Relaxed crystal structures

DyFeC2 (Amm2), relaxed in r2SCAN:
{"group": "Amm2", "cell": {"a": 3.71, "b": 4.516, "c": 5.89}, "sites": [["Dy", "2a", 0, 0, 0], ["Fe", "2b", 0.5, 0, 0.4061], ["C", "4e", 0.5, 0.1562, 0.7165]]}
